Relaxed structures from a DFT study of Te on Si's site at the single Shockley stacking fault (3,1) on (0001) in SiC (P63mc); 4H polytype

They can include metastable forms, forms that only their symmetry keeps from distorting, and reference structures, such as a clean host or a free molecule. Many lattices were held, and may come from another functional. Learned potentials proposed many of the starting structures, and made any amorphous part.

A periodic cell with the fault and a point defect at one site (144 C, 143 Si and 1 Te atoms), relaxed in r2SCAN:
288
Lattice="9.2277 -5.3276 0 0 10.6552 0 -1.538 -0.8879 30.2142" pbc="T T T"
Si 7.688 -2.666 0.006
Si 3.073 -0.001 0.003
Si 6.149 -0.001 0.007
Si 9.226 -0.003 0.007
Si 1.536 2.661 0.003
Si 4.612 2.662 0.005
Si 7.689 2.663 0.007
Si 3.074 5.324 0.007
Si 6.151 5.327 0.007
Si 1.536 7.99 0.006
Si 4.611 7.99 0.007
Si -0.001 10.654 0.003
C 4.612 -2.665 1.9
C 7.688 -2.665 1.899
C -0.002 -0.001 1.898
C 3.074 -0.001 1.898
C 6.15 -0.001 1.9
C 1.536 2.662 1.898
C 4.612 2.662 1.899
C 7.689 2.663 1.9
C -0.002 5.325 1.9
C 3.075 5.325 1.9
C 6.151 5.327 1.9
C 1.536 7.99 1.899
Si 7.689 -4.441 2.516
Si 3.074 -1.777 2.516
Si 6.15 -1.777 2.516
Si 1.536 0.886 2.515
Si 4.612 0.886 2.516
Si 7.688 0.886 2.516
Si -0.001 3.55 2.516
Si 3.074 3.55 2.516
Si 6.15 3.55 2.516
Si 1.536 6.214 2.516
Si 4.612 6.214 2.516
Si -0.001 8.878 2.516
C 7.688 -4.441 4.403
C 3.074 -1.777 4.403
C 6.15 -1.777 4.403
C 1.537 0.886 4.403
C 4.612 0.886 4.403
C 7.688 0.886 4.403
C -0.001 3.55 4.403
C 3.074 3.55 4.403
C 6.15 3.55 4.403
C 1.536 6.214 4.403
C 4.612 6.214 4.403
C -0.001 8.878 4.403
Si 6.15 -3.553 5.028
Si 1.536 -0.889 5.028
Si 4.612 -0.889 5.027
Si 7.688 -0.89 5.027
Si -0.002 1.774 5.028
Si 3.074 1.774 5.028
Si 6.15 1.774 5.027
Si 1.536 4.438 5.028
Si 4.612 4.438 5.027
Si 7.688 4.438 5.028
Si -0.002 7.102 5.028
Si 3.074 7.102 5.027
C 6.15 -3.553 6.921
C 1.537 -0.889 6.921
C 4.613 -0.89 6.92
C 7.689 -0.889 6.92
C -0.001 1.775 6.921
C 3.075 1.775 6.921
C 6.15 1.774 6.92
C 1.537 4.439 6.92
C 4.612 4.438 6.92
C 7.688 4.438 6.921
C -0.001 7.102 6.921
C 3.075 7.102 6.92
Si 7.688 -4.441 7.538
Si 3.075 -1.777 7.538
Si 6.151 -1.777 7.537
Si 1.537 0.887 7.538
Si 4.613 0.886 7.538
Si 7.688 0.887 7.537
Si 6.15 3.55 7.538
Si -0.001 3.551 7.538
Si 3.074 3.551 7.538
Si 1.537 6.214 7.537
Si 4.612 6.214 7.537
Si -0.001 8.878 7.538
C 7.689 -4.44 9.426
C 3.078 -1.778 9.426
C 6.153 -1.775 9.425
C 1.539 0.887 9.426
C 4.615 0.886 9.425
C 7.689 0.887 9.424
C 6.15 3.55 9.426
C 0 3.553 9.426
C 3.075 3.552 9.425
C 1.54 6.215 9.425
C 4.613 6.213 9.424
C 0 8.878 9.426
Si 4.618 -2.667 10.049
Si 7.69 -2.663 10.049
Si 0 -0.001 10.048
Si 3.078 -0.001 10.049
Si 1.538 2.665 10.049
Si 4.61 2.661 10.049
Si 7.688 2.662 10.049
Si 0 5.332 10.049
Si 6.15 5.326 10.049
Si 1.54 7.99 10.049
Si 6.152 -0.001 10.053
Si 3.076 5.327 10.054
C 4.625 -2.669 11.94
C 7.694 -2.66 11.942
C 0.002 0 11.942
C 3.08 -0.003 11.942
C 1.539 2.667 11.943
C 4.607 2.659 11.94
C 7.689 2.664 11.942
C 0.002 5.339 11.94
C 6.152 5.325 11.942
C 1.544 7.991 11.942
C 6.154 0 11.951
C 3.078 5.328 11.951
Si 7.689 -4.438 12.553
Si 3.091 -1.783 12.551
Si 6.157 -1.776 12.569
Si 1.543 0.89 12.553
Si 4.614 0.886 12.57
Si 7.692 0.891 12.569
Si 6.142 3.545 12.55
Si 0.002 3.567 12.55
Si 3.075 3.551 12.57
Si 1.541 6.219 12.57
Si 4.619 6.214 12.57
Si 0.002 8.876 12.553
C 7.691 -4.437 14.444
C 3.102 -1.788 14.429
C 1.544 0.89 14.444
C 6.133 3.54 14.429
C 0.004 3.578 14.429
C 0.003 8.878 14.444
C 6.161 -1.777 14.463
C 4.613 0.885 14.463
C 7.692 0.895 14.463
C 3.074 3.551 14.463
C 1.543 6.222 14.463
C 4.622 6.212 14.463
Si 1.567 -0.902 15.011
Si 0.003 1.806 15.011
Si 7.668 4.426 15.011
Si 6.157 -3.552 15.089
Si 4.623 -0.892 15.084
Si 7.695 -0.88 15.085
Si 3.078 1.776 15.089
Si 6.149 1.774 15.085
Si 1.54 4.448 15.085
Si 4.612 4.436 15.085
Si 0.004 7.106 15.089
Si 3.086 7.102 15.085
C 1.682 -0.969 16.866
C 0.003 1.939 16.866
C 7.553 4.36 16.866
C 6.165 -3.557 16.985
C 4.636 -0.898 16.979
C 7.693 -0.866 16.979
C 3.069 1.771 16.985
C 6.137 1.766 16.979
C 4.599 4.43 16.979
C 1.541 4.462 16.979
C 0.003 7.116 16.985
C 3.098 7.094 16.979
Si 4.625 -2.668 17.63
Si 7.673 -2.622 17.628
Si 3.125 -0.003 17.628
Si 6.155 0.001 17.623
Si 7.667 2.627 17.628
Si 1.561 2.706 17.628
Si 4.609 2.66 17.63
Si 0.003 5.338 17.63
Si 3.079 5.328 17.623
Si 6.109 5.325 17.628
Si 1.567 7.954 17.628
Te 0.004 0.001 17.656
C 4.621 -2.666 19.52
C 7.704 -2.67 19.517
C 3.067 -0.007 19.517
C 6.155 0 19.512
C 1.528 2.657 19.517
C 4.611 2.661 19.52
C 7.692 2.678 19.518
C 0.003 5.334 19.52
C 3.079 5.328 19.513
C 6.166 5.321 19.518
C 1.541 8.005 19.518
Si 6.162 -3.556 20.166
Si 4.618 -0.889 20.161
Si 7.693 -0.886 20.161
Si 3.07 1.771 20.165
Si 6.153 1.775 20.161
Si 1.54 4.442 20.161
Si 4.615 4.439 20.161
Si 0.003 7.113 20.166
Si 3.08 7.103 20.161
Si 1.573 -0.907 20.284
C 0.003 0 20.275
Si 0.002 1.814 20.284
Si 7.66 4.421 20.284
C 4.63 -0.891 22.049
C 7.686 -0.874 22.049
C 6.143 1.764 22.049
C 4.6 4.437 22.049
C 1.545 4.453 22.049
C 3.087 7.091 22.049
C 6.162 -3.558 22.059
C 1.634 -0.944 22.146
C 3.067 1.77 22.058
C 0.001 1.885 22.146
C 7.596 4.384 22.146
C 0.001 7.114 22.059
Si 0.001 -0.001 22.477
Si 4.619 -2.667 22.678
Si 7.685 -2.637 22.717
Si 3.104 -0.01 22.717
Si 6.153 -0.001 22.679
Si 7.67 2.645 22.717
Si 1.545 2.691 22.718
Si 4.611 2.661 22.678
Si 0.001 5.332 22.678
Si 3.077 5.327 22.679
Si 6.126 5.318 22.718
Si 1.56 7.972 22.717
C 0 -0.001 24.511
C 4.611 -2.664 24.565
C 7.676 -2.657 24.588
C 3.089 0.005 24.588
C 6.151 -0.001 24.568
C 7.688 2.647 24.588
C 1.55 2.671 24.588
C 4.616 2.664 24.565
C -0.001 5.323 24.565
C 3.075 5.326 24.568
C 6.138 5.333 24.588
C 1.539 7.974 24.588
Si 7.705 -4.45 25.178
Si 3.074 -1.776 25.199
Si 6.145 -1.776 25.206
Si 1.522 0.878 25.177
Si 4.618 0.892 25.206
Si 7.691 0.88 25.206
Si 0 3.549 25.199
Si 3.082 3.552 25.206
Si 6.153 3.551 25.199
Si 1.536 6.207 25.206
Si 4.609 6.219 25.206
Si 0 8.896 25.178
C 7.69 -4.442 27.082
C 3.075 -1.778 27.091
C 6.145 -1.775 27.096
C 1.535 0.885 27.082
C 4.617 0.89 27.095
C 7.689 0.881 27.095
C 6.15 3.55 27.091
C -0.001 3.55 27.091
C 3.08 3.552 27.095
C 1.536 6.208 27.096
C 4.608 6.217 27.095
C -0.001 8.879 27.082
Si 4.61 -2.664 27.714
Si 7.687 -2.668 27.704
Si -0.001 -0.002 27.702
Si 3.073 0.001 27.704
Si 6.151 -0.002 27.715
Si 1.538 2.659 27.704
Si 4.616 2.664 27.713
Si 7.692 2.663 27.704
Si -0.001 5.322 27.714
Si 3.075 5.326 27.715
Si 6.152 5.328 27.704
Si 1.534 7.99 27.704
C 4.611 -2.665 29.599
C 7.688 -2.666 29.593
C -0.002 -0.002 29.592
C 3.074 -0.001 29.593
C 6.15 -0.002 29.599
C 1.537 2.662 29.593
C 4.613 2.663 29.599
C 7.689 2.662 29.593
C -0.002 5.325 29.599
C 3.074 5.326 29.599
C 6.15 5.327 29.593
C 1.536 7.99 29.593

A periodic cell with the fault and a point defect at one site (144 C, 143 Si and 1 Te atoms), relaxed in r2SCAN:
288
Lattice="9.2277 -5.3276 0 0 10.6552 0 -1.538 -0.8879 30.2142" pbc="T T T"
Si 4.615 -2.659 0.007
Si 7.69 -2.66 0.007
Si 0.001 0.004 0.007
Si 3.077 0.004 0.006
Si 6.153 0.004 0.007
Si 1.539 2.668 0.007
Si 4.615 2.668 0.007
Si 7.691 2.668 0.007
Si 0.001 5.332 0.007
Si 3.077 5.332 0.007
Si 6.152 5.332 0.007
Si 1.539 7.996 0.007
C 4.614 -2.663 1.898
C 7.691 -2.663 1.897
C 0.001 0.001 1.897
C 3.077 0.001 1.897
C 6.153 0.001 1.898
C 1.539 2.665 1.897
C 4.615 2.665 1.897
C 7.691 2.665 1.898
C 0.001 5.329 1.897
C 3.077 5.329 1.897
C 6.153 5.329 1.898
C 1.539 7.993 1.897
Si 7.691 -4.439 2.519
Si 3.076 -1.775 2.519
Si 6.153 -1.775 2.519
Si 1.539 0.888 2.519
Si 4.615 0.888 2.519
Si 7.691 0.889 2.519
Si 0.001 3.552 2.519
Si 3.077 3.552 2.519
Si 6.153 3.552 2.519
Si 1.539 6.216 2.519
Si 4.615 6.216 2.519
Si 0.001 8.88 2.519
C 7.69 -4.443 4.404
C 3.076 -1.779 4.403
C 6.152 -1.779 4.403
C 1.538 0.885 4.403
C 4.614 0.885 4.403
C 7.69 0.885 4.403
C 0.001 3.549 4.403
C 3.076 3.549 4.403
C 6.152 3.549 4.403
C 1.538 6.213 4.403
C 4.614 6.213 4.403
C 0.001 8.877 4.404
Si 6.152 -3.555 5.032
Si 1.538 -0.891 5.033
Si 4.614 -0.892 5.032
Si 7.69 -0.891 5.032
Si 0 1.773 5.033
Si 3.076 1.772 5.032
Si 6.152 1.772 5.032
Si 1.538 4.436 5.032
Si 4.614 4.436 5.032
Si 7.69 4.436 5.033
Si 0 7.1 5.033
Si 3.076 7.1 5.033
C 6.152 -3.559 6.922
C 1.538 -0.895 6.923
C 4.614 -0.896 6.922
C 7.69 -0.895 6.922
C 0 1.769 6.923
C 3.076 1.769 6.922
C 6.152 1.768 6.923
C 1.538 4.433 6.922
C 4.614 4.432 6.922
C 7.69 4.433 6.923
C 0 7.096 6.923
C 3.076 7.096 6.923
Si 7.69 -4.447 7.545
Si 3.076 -1.784 7.545
Si 6.153 -1.783 7.543
Si 1.538 0.881 7.545
Si 4.614 0.879 7.544
Si 7.69 0.88 7.545
Si 0 3.545 7.545
Si 3.075 3.545 7.543
Si 6.152 3.544 7.545
Si 1.538 6.208 7.546
Si 4.614 6.207 7.543
Si 0 8.872 7.545
C 7.691 -4.449 9.43
C 3.079 -1.788 9.43
C 6.155 -1.785 9.427
C 1.54 0.878 9.43
C 4.615 0.876 9.427
C 7.691 0.877 9.431
C 0.001 3.543 9.429
C 3.075 3.543 9.427
C 6.152 3.54 9.43
C 1.539 6.204 9.431
C 4.615 6.203 9.427
C 0.001 8.869 9.429
Si 4.621 -2.677 10.054
Si 7.692 -2.672 10.058
Si 0.001 -0.01 10.057
Si 3.078 -0.011 10.058
Si 6.153 -0.01 10.061
Si 1.539 2.655 10.058
Si 4.61 2.65 10.054
Si 7.691 2.652 10.059
Si 0.001 5.317 10.064
Si 3.078 5.317 10.061
Si 6.152 5.316 10.058
Si 1.539 7.979 10.059
C 4.629 -2.683 11.94
C 7.694 -2.673 11.948
C 0.003 -0.012 11.948
C 3.079 -0.017 11.948
C 4.604 2.644 11.94
C 7.692 2.649 11.949
C 1.539 2.655 11.948
C 6.154 5.311 11.948
C 1.541 7.977 11.95
C 6.153 -0.013 11.954
C 0.002 5.315 11.958
C 3.079 5.315 11.954
Si 7.692 -4.448 12.565
Si 3.093 -1.802 12.554
Si 6.158 -1.789 12.577
Si 1.541 0.88 12.564
Si 4.613 0.872 12.576
Si 7.69 0.875 12.58
Si 0.002 3.538 12.579
Si 3.075 3.538 12.577
Si 6.14 3.526 12.554
Si 1.542 6.203 12.58
Si 4.62 6.2 12.576
Si 0.003 8.867 12.57
C 7.689 -4.446 14.45
C 3.109 -1.814 14.424
C 1.546 0.881 14.45
C 6.125 3.514 14.424
C 6.162 -1.79 14.466
C 4.612 0.869 14.467
C 7.692 0.874 14.468
C 0.003 3.533 14.471
C 3.072 3.538 14.466
C 1.542 6.201 14.468
C 4.623 6.196 14.467
C 0.003 8.876 14.466
Si 1.595 -0.901 15.008
Si 7.639 4.427 15.009
Si 6.155 -3.565 15.094
Si 4.624 -0.906 15.09
Si 7.698 -0.901 15.098
Si 0.004 1.751 15.082
Si 3.079 1.763 15.094
Si 6.149 1.756 15.09
Si 1.536 4.426 15.098
Si 4.61 4.421 15.09
Si 0.003 7.089 15.089
Si 3.085 7.083 15.089
C 1.807 -0.942 16.833
C 7.427 4.387 16.833
C 6.15 -3.549 16.989
C 4.667 -0.902 16.986
C 7.705 -0.902 16.991
C 0.003 1.774 16.983
C 3.085 1.778 16.99
C 6.146 1.754 16.986
C 1.528 4.426 16.99
C 4.566 4.425 16.986
C 0.003 7.098 16.969
C 3.088 7.081 16.986
Si 4.617 -2.667 17.62
Si 7.689 -2.674 17.631
Si 3.168 0.014 17.601
Si 6.177 -0.011 17.618
Si 1.545 2.654 17.631
Si 4.616 2.661 17.62
Si 7.687 2.657 17.613
Si 0.003 5.324 17.61
Si 3.056 5.316 17.618
Si 6.065 5.342 17.601
Si 1.546 7.983 17.613
Te 0.003 -0.35 17.715
C 4.619 -2.653 19.519
C 7.693 -2.65 19.53
C 3.081 0.011 19.511
C 6.157 0.013 19.517
C 1.54 2.677 19.53
C 4.614 2.674 19.52
C 7.685 2.691 19.518
C 0.002 5.344 19.514
C 3.075 5.34 19.517
C 6.151 5.34 19.511
C 1.548 8.018 19.518
C 0.002 0.068 19.78
Si 4.622 -0.877 20.149
Si 4.61 4.45 20.149
Si 0.002 7.126 20.141
Si 6.153 -3.539 20.155
Si 1.575 -0.881 20.22
Si 7.691 -0.868 20.151
Si 3.079 1.788 20.155
Si 6.151 1.788 20.151
Si 0.002 1.851 20.223
Si 7.657 4.447 20.22
Si 1.541 4.459 20.151
Si 3.082 7.116 20.151
C 4.617 -0.875 22.046
C 7.69 -0.869 22.047
C 6.151 1.789 22.048
C 1.54 4.458 22.047
C 4.613 4.453 22.046
C 0.001 7.123 22.043
C 3.08 7.116 22.048
C 6.156 -3.539 22.052
C 1.554 -0.877 22.089
C 0.002 1.821 22.099
C 3.075 1.789 22.052
C 7.677 4.451 22.09
Si 4.616 -2.65 22.673
Si 7.685 -2.638 22.692
Si 0.001 0.024 22.686
Si 3.088 0.017 22.689
Si 6.153 0.015 22.673
Si 1.546 2.69 22.692
Si 4.615 2.677 22.674
Si 7.688 2.67 22.685
Si 0.001 5.344 22.67
Si 3.078 5.342 22.673
Si 6.142 5.344 22.689
Si 1.543 7.998 22.684
C 4.614 -2.651 24.561
C 7.685 -2.648 24.573
C 0.001 0.014 24.569
C 3.081 0.014 24.57
C 6.153 0.012 24.561
C 1.545 2.68 24.573
C 4.616 2.676 24.561
C 7.691 2.672 24.567
C 0.001 5.339 24.559
C 3.077 5.34 24.561
C 6.149 5.341 24.57
C 1.539 7.999 24.567
Si 7.689 -4.426 25.197
Si 3.078 -1.765 25.194
Si 6.149 -1.762 25.197
Si 1.541 0.901 25.197
Si 4.618 0.901 25.195
Si 7.691 0.896 25.194
Si 0.001 3.564 25.194
Si 3.081 3.565 25.197
Si 6.153 3.563 25.194
Si 1.539 6.224 25.194
Si 4.612 6.229 25.195
Si 0.001 8.89 25.195
C 7.69 -4.431 27.087
C 3.077 -1.768 27.085
C 6.151 -1.766 27.087
C 1.539 0.897 27.086
C 4.616 0.898 27.086
C 7.691 0.895 27.085
C 0.001 3.561 27.085
C 3.079 3.561 27.087
C 6.153 3.56 27.085
C 1.539 6.222 27.085
C 4.613 6.225 27.086
C 0.001 8.887 27.085
Si 4.614 -2.655 27.709
Si 7.69 -2.655 27.708
Si 0.001 0.008 27.708
Si 3.077 0.008 27.707
Si 6.153 0.008 27.709
Si 1.54 2.672 27.707
Si 4.616 2.672 27.709
Si 7.691 2.671 27.707
Si 0.001 5.335 27.708
Si 3.077 5.336 27.709
Si 6.152 5.336 27.707
Si 1.539 7.999 27.706
C 4.614 -2.659 29.593
C 7.69 -2.659 29.592
C 0.001 0.005 29.592
C 3.077 0.005 29.591
C 6.153 0.005 29.593
C 1.539 2.669 29.592
C 4.615 2.669 29.593
C 7.691 2.668 29.591
C 0.001 5.333 29.592
C 3.076 5.333 29.593
C 6.152 5.332 29.592
C 1.539 7.996 29.591

A periodic cell with the fault and a point defect at one site (144 C, 143 Si and 1 Te atoms), relaxed in r2SCAN:
288
Lattice="9.2277 -5.3276 0 0 10.6552 0 -1.538 -0.8879 30.2142" pbc="T T T"
Si 7.69 -2.666 0.002
Si 3.076 -0.002 0.002
Si 6.152 -0.002 0.002
Si 1.539 2.662 0.002
Si 4.614 2.662 0.002
Si 7.69 2.662 0.002
Si 0.001 5.326 0.002
Si 3.076 5.326 0.002
Si 6.152 5.326 0.002
Si 1.538 7.99 0.002
Si 4.614 7.99 0.002
Si 0.001 10.654 0.002
C 4.614 -2.666 1.894
C 7.69 -2.666 1.894
C 0.001 -0.002 1.894
C 3.076 -0.002 1.894
C 6.152 -0.002 1.894
C 1.539 2.662 1.894
C 4.615 2.662 1.894
C 7.691 2.662 1.894
C 0.001 5.326 1.894
C 3.077 5.326 1.894
C 6.153 5.326 1.894
C 1.538 7.99 1.894
Si 7.69 -4.442 2.518
Si 3.076 -1.778 2.518
Si 6.152 -1.778 2.518
Si 1.538 0.886 2.518
Si 4.614 0.886 2.518
Si 7.69 0.886 2.518
Si 0.001 3.55 2.518
Si 3.077 3.55 2.518
Si 6.153 3.55 2.518
Si 1.539 6.214 2.518
Si 4.614 6.214 2.518
Si 0.001 8.877 2.518
C 7.69 -4.442 4.404
C 3.076 -1.778 4.404
C 6.152 -1.778 4.403
C 1.538 0.886 4.404
C 4.614 0.886 4.403
C 7.69 0.886 4.403
C 0 3.549 4.404
C 3.076 3.549 4.403
C 6.152 3.549 4.403
C 1.538 6.213 4.404
C 4.614 6.213 4.403
C 0 8.877 4.404
Si 6.152 -3.554 5.035
Si 1.538 -0.89 5.035
Si 4.614 -0.89 5.034
Si 7.69 -0.89 5.034
Si 0 1.773 5.035
Si 3.076 1.773 5.035
Si 6.152 1.773 5.034
Si 1.538 4.437 5.034
Si 4.614 4.437 5.034
Si 7.69 4.437 5.035
Si 0 7.101 5.035
Si 3.076 7.101 5.034
C 6.152 -3.555 6.927
C 1.538 -0.891 6.927
C 4.614 -0.891 6.926
C 7.69 -0.89 6.926
C 0 1.773 6.927
C 3.075 1.773 6.927
C 6.151 1.773 6.926
C 1.538 4.437 6.926
C 4.613 4.437 6.926
C 7.689 4.437 6.927
C 0 7.101 6.927
C 3.076 7.101 6.926
Si 3.076 -1.779 7.55
Si 6.152 -1.778 7.55
Si 4.614 0.885 7.55
Si 7.689 0.886 7.55
Si 6.151 3.549 7.55
Si 1.538 6.213 7.55
Si 7.69 -4.443 7.551
Si 1.537 0.885 7.552
Si 0 3.55 7.55
Si 3.075 3.549 7.55
Si 4.614 6.212 7.55
Si 0 8.877 7.552
C 7.69 -4.442 9.438
C 3.077 -1.779 9.436
C 6.153 -1.778 9.436
C 1.537 0.885 9.438
C 4.614 0.884 9.436
C 7.689 0.886 9.436
C 3.075 3.55 9.436
C 6.151 3.549 9.436
C 0 3.551 9.436
C 1.539 6.214 9.436
C 4.614 6.212 9.436
C 0 8.878 9.438
Si 4.617 -2.667 10.065
Si 7.691 -2.666 10.067
Si 0 -0.002 10.073
Si 3.076 -0.003 10.067
Si 6.152 -0.002 10.069
Si 1.537 2.662 10.068
Si 4.612 2.66 10.065
Si 7.689 2.662 10.067
Si 0 5.328 10.066
Si 3.076 5.325 10.069
Si 6.152 5.324 10.067
Si 1.539 7.99 10.067
C 4.621 -2.669 11.956
C 7.693 -2.664 11.959
C 0.001 -0.002 11.97
C 3.077 -0.005 11.96
C 6.152 -0.002 11.963
C 1.536 2.664 11.96
C 4.608 2.658 11.956
C 7.688 2.663 11.959
C 0.001 5.333 11.956
C 3.077 5.326 11.963
C 6.152 5.322 11.959
C 1.542 7.991 11.959
Si 7.685 -4.438 12.587
Si 3.085 -1.782 12.578
Si 6.156 -1.78 12.585
Si 1.544 0.889 12.587
Si 4.612 0.884 12.585
Si 7.691 0.89 12.585
Si 3.074 3.548 12.585
Si 6.144 3.545 12.578
Si 0.001 3.56 12.578
Si 1.539 6.217 12.585
Si 4.618 6.212 12.585
Si 0.001 8.872 12.587
C 7.678 -4.433 14.479
C 3.093 -1.786 14.458
C 6.158 -1.777 14.474
C 1.553 0.895 14.479
C 4.613 0.882 14.474
C 7.689 0.891 14.474
C 6.137 3.541 14.457
C 0.001 3.569 14.458
C 3.073 3.55 14.474
C 1.542 6.218 14.474
C 4.618 6.21 14.474
C 0.001 8.862 14.479
Si 6.148 -3.55 15.097
Si 1.551 -0.896 15.077
Si 4.624 -0.893 15.094
Si 7.69 -0.881 15.095
Si 0.001 1.788 15.078
Si 3.082 1.777 15.098
Si 6.146 1.769 15.095
Si 1.54 4.447 15.094
Si 4.607 4.435 15.095
Si 7.68 4.432 15.077
Si 0.002 7.097 15.098
Si 3.084 7.097 15.095
C 6.161 -3.558 16.998
C 1.79 -1.036 16.979
C 4.655 -0.901 16.985
C 7.681 -0.849 16.986
C 6.123 1.746 16.985
C 3.067 1.769 16.998
C 0 2.064 16.98
C 7.441 4.294 16.979
C 4.576 4.426 16.986
C 1.549 4.478 16.985
C 0.001 7.112 16.998
C 3.107 7.073 16.986
Te 0.002 -0.001 17.261
Si 4.617 -2.667 17.621
Si 7.653 -2.59 17.644
Si 3.16 -0.007 17.644
Si 6.153 -0.001 17.615
Si 7.645 2.593 17.643
Si 1.575 2.737 17.644
Si 4.611 2.66 17.621
Si 0.001 5.329 17.621
Si 3.078 5.326 17.615
Si 6.069 5.322 17.644
Si 1.585 7.92 17.644
C 4.613 -2.664 19.519
C 7.681 -2.657 19.525
C 0.001 -0.001 19.532
C 3.088 0.002 19.525
C 6.153 -0.001 19.516
C 1.548 2.67 19.525
C 4.617 2.664 19.518
C 7.688 2.65 19.525
C 0.001 5.323 19.519
C 3.077 5.326 19.516
C 6.141 5.33 19.525
C 1.541 7.978 19.525
Si 1.549 -0.895 20.139
Si 0.001 1.786 20.139
Si 7.681 4.432 20.138
Si 6.147 -3.55 20.154
Si 4.621 -0.892 20.154
Si 7.689 -0.883 20.154
Si 3.082 1.778 20.154
Si 6.147 1.77 20.154
Si 1.54 4.445 20.154
Si 4.608 4.436 20.154
Si 0.001 7.096 20.154
Si 3.082 7.098 20.154
C 6.151 -3.554 22.044
C 1.54 -0.891 22.035
C 4.616 -0.891 22.045
C 7.69 -0.888 22.045
C 0 1.775 22.035
C 3.076 1.774 22.045
C 6.15 1.773 22.045
C 1.538 4.44 22.045
C 4.612 4.436 22.045
C 7.688 4.437 22.034
C 0 7.101 22.044
C 3.078 7.1 22.045
Si 4.615 -2.666 22.67
Si 7.69 -2.665 22.665
Si 0 -0.002 22.658
Si 3.077 -0.003 22.665
Si 6.152 -0.002 22.67
Si 1.538 2.663 22.665
Si 4.613 2.661 22.67
Si 7.689 2.661 22.665
Si 0 5.326 22.67
Si 3.076 5.325 22.67
Si 6.151 5.325 22.665
Si 1.539 7.989 22.665
C 0 -0.002 24.546
C 4.614 -2.666 24.555
C 7.69 -2.666 24.551
C 3.075 -0.003 24.551
C 6.152 -0.002 24.555
C 1.537 2.662 24.551
C 4.613 2.662 24.554
C 7.689 2.662 24.551
C 0 5.326 24.555
C 3.076 5.325 24.555
C 6.152 5.325 24.551
C 1.538 7.99 24.551
Si 7.69 -4.442 25.182
Si 3.076 -1.778 25.184
Si 6.152 -1.778 25.184
Si 1.537 0.886 25.181
Si 4.613 0.886 25.184
Si 7.69 0.886 25.184
Si 0 3.55 25.184
Si 3.075 3.549 25.184
Si 6.152 3.55 25.184
Si 1.538 6.214 25.184
Si 4.614 6.213 25.184
Si 0 8.878 25.181
C 7.69 -4.442 27.074
C 3.076 -1.778 27.076
C 6.152 -1.778 27.076
C 1.538 0.886 27.074
C 4.613 0.886 27.076
C 7.69 0.887 27.076
C 0 3.55 27.076
C 3.075 3.55 27.076
C 6.152 3.55 27.076
C 1.538 6.214 27.076
C 4.614 6.213 27.076
C 0 8.878 27.074
Si 4.614 -2.666 27.7
Si 7.69 -2.666 27.7
Si 0 -0.002 27.699
Si 3.076 -0.002 27.699
Si 6.152 -0.002 27.7
Si 1.538 2.662 27.7
Si 4.614 2.662 27.7
Si 7.69 2.662 27.699
Si 0 5.326 27.7
Si 3.076 5.326 27.7
Si 6.152 5.326 27.7
Si 1.538 7.99 27.699
C 4.614 -2.666 29.586
C 7.69 -2.666 29.586
C 0.001 -0.002 29.585
C 3.076 -0.002 29.586
C 6.152 -0.002 29.586
C 1.538 2.662 29.586
C 4.615 2.662 29.586
C 7.69 2.662 29.586
C 0.001 5.326 29.586
C 3.076 5.326 29.586
C 6.153 5.326 29.586
C 1.538 7.99 29.586
